Relaxed surfaces of Ni3Pt4Sn (I4/mmm)

Miller indices refer to the conventional cell with roughly a = 4.0 Å, c = 14.8 Å. A slab's termination, or an adsorbate's site, needn't be the most stable one. Unless it was free, the lattice is the bulk crystal's, which may come from another functional.

A (001) slab (6 Ni, 8 Pt and 2 Sn atoms, net moment 7.3 μB), relaxed in r2SCAN:
16
Lattice="5.5594 0 0 0 5.5594 0 0 0 21.6085" pbc="T T F"
Sn 0 0 7.23
Ni 2.78 0 7.554
Pt 1.394 1.44 9.089
Pt 4.165 1.44 9.089
Pt 1.394 4.119 9.089
Pt 4.165 4.119 9.089
Ni 0 0 10.812
Ni 2.78 0 10.758
Ni 0 2.78 10.796
Ni 2.78 2.78 10.851
Pt 1.394 1.339 12.52
Pt 4.165 1.339 12.52
Pt 1.394 4.22 12.52
Pt 4.165 4.22 12.52
Ni 2.78 2.78 14.055
Sn 0 2.78 14.378

A (001) slab with H added as an adsorbate (1 H, 6 Ni, 8 Pt and 2 Sn atoms, net moment 7.6 μB), relaxed in r2SCAN with the first 10 atoms held:
17
Lattice="5.5594 0 0 0 5.5594 0 0 0 21.6085" pbc="T T F"
Sn 0 0 5.98
Ni 2.78 0 6.304
Pt 1.394 1.44 7.839
Pt 4.165 1.44 7.839
Pt 1.394 4.119 7.839
Pt 4.165 4.119 7.839
Ni 2.78 0 9.508
Ni 0 2.78 9.546
Ni 0 0 9.562
Ni 2.78 2.78 9.601
Pt 1.394 1.351 11.246
Pt 1.394 4.209 11.246
Pt 4.168 1.377 11.336
Pt 4.168 4.183 11.336
H 4.1 0 12.384
Ni 2.747 2.78 12.866
Sn 0.028 2.78 13.179

A (001) slab with H added as an adsorbate (1 H, 6 Ni, 8 Pt and 2 Sn atoms, net moment 7 μB), relaxed in r2SCAN with the first 10 atoms held:
17
Lattice="5.5594 0 0 0 5.5594 0 0 0 21.6085" pbc="T T F"
Sn 0 0 5.98
Ni 2.78 0 6.304
Pt 1.394 1.44 7.839
Pt 4.165 1.44 7.839
Pt 1.394 4.119 7.839
Pt 4.165 4.119 7.839
Ni 2.78 0 9.508
Ni 0 2.78 9.546
Ni 0 0 9.562
Ni 2.78 2.78 9.601
Pt 1.4 1.364 11.24
Pt 4.16 1.364 11.24
Pt 1.356 4.238 11.321
Pt 4.203 4.238 11.321
H 2.78 4.377 12.441
Ni 2.78 2.72 12.856
Sn 0 2.702 13.157

A (001) slab with S added as an adsorbate (6 Ni, 8 Pt, 1 S and 2 Sn atoms, net moment 7.2 μB), relaxed in r2SCAN with the first 10 atoms held:
17
Lattice="5.5594 0 0 0 5.5594 0 0 0 21.6085" pbc="T T F"
Sn 0 0 5.98
Ni 2.78 0 6.304
Pt 1.394 1.44 7.839
Pt 4.165 1.44 7.839
Pt 1.394 4.119 7.839
Pt 4.165 4.119 7.839
Ni 2.78 0 9.508
Ni 0 2.78 9.546
Ni 0 0 9.562
Ni 2.78 2.78 9.601
Pt 1.423 1.327 11.289
Pt 4.177 1.356 11.251
Pt 1.422 4.232 11.287
Pt 4.177 4.204 11.25
Ni 2.692 2.781 12.912
Sn 0.09 2.78 13.106
S 3.846 2.781 14.675

A (001) slab with S added as an adsorbate (6 Ni, 8 Pt, 1 S and 2 Sn atoms, net moment 7.2 μB), relaxed in r2SCAN with the first 10 atoms held:
17
Lattice="5.5594 0 0 0 5.5594 0 0 0 21.6085" pbc="T T F"
Sn 0 0 5.98
Ni 2.78 0 6.304
Pt 1.394 1.44 7.839
Pt 4.165 1.44 7.839
Pt 1.394 4.119 7.839
Pt 4.165 4.119 7.839
Ni 2.78 0 9.508
Ni 0 2.78 9.546
Ni 0 0 9.562
Ni 2.78 2.78 9.601
Pt 1.396 4.192 11.206
Pt 4.163 4.192 11.206
Pt 1.339 1.361 11.387
Pt 4.22 1.361 11.387
Ni 2.78 3.029 13.039
S 2.78 0.92 13.162
Sn 0 3.103 13.269

A (001) slab with S added as an adsorbate (6 Ni, 8 Pt, 1 S and 2 Sn atoms, net moment 7.2 μB), relaxed in r2SCAN with the first 10 atoms held:
17
Lattice="5.5594 0 0 0 5.5594 0 0 0 21.6085" pbc="T T F"
Sn 0 0 5.98
Ni 2.78 0 6.304
Pt 1.394 1.44 7.839
Pt 4.165 1.44 7.839
Pt 1.394 4.119 7.839
Pt 4.165 4.119 7.839
Ni 2.78 0 9.508
Ni 0 2.78 9.546
Ni 0 0 9.562
Ni 2.78 2.78 9.601
Pt 1.372 1.361 11.22
Pt 1.446 4.232 11.214
Pt 4.198 4.17 11.303
Pt 4.183 1.309 11.366
Ni 2.651 2.771 12.879
Sn 0.131 2.989 13.237
S 3.896 1.28 13.747
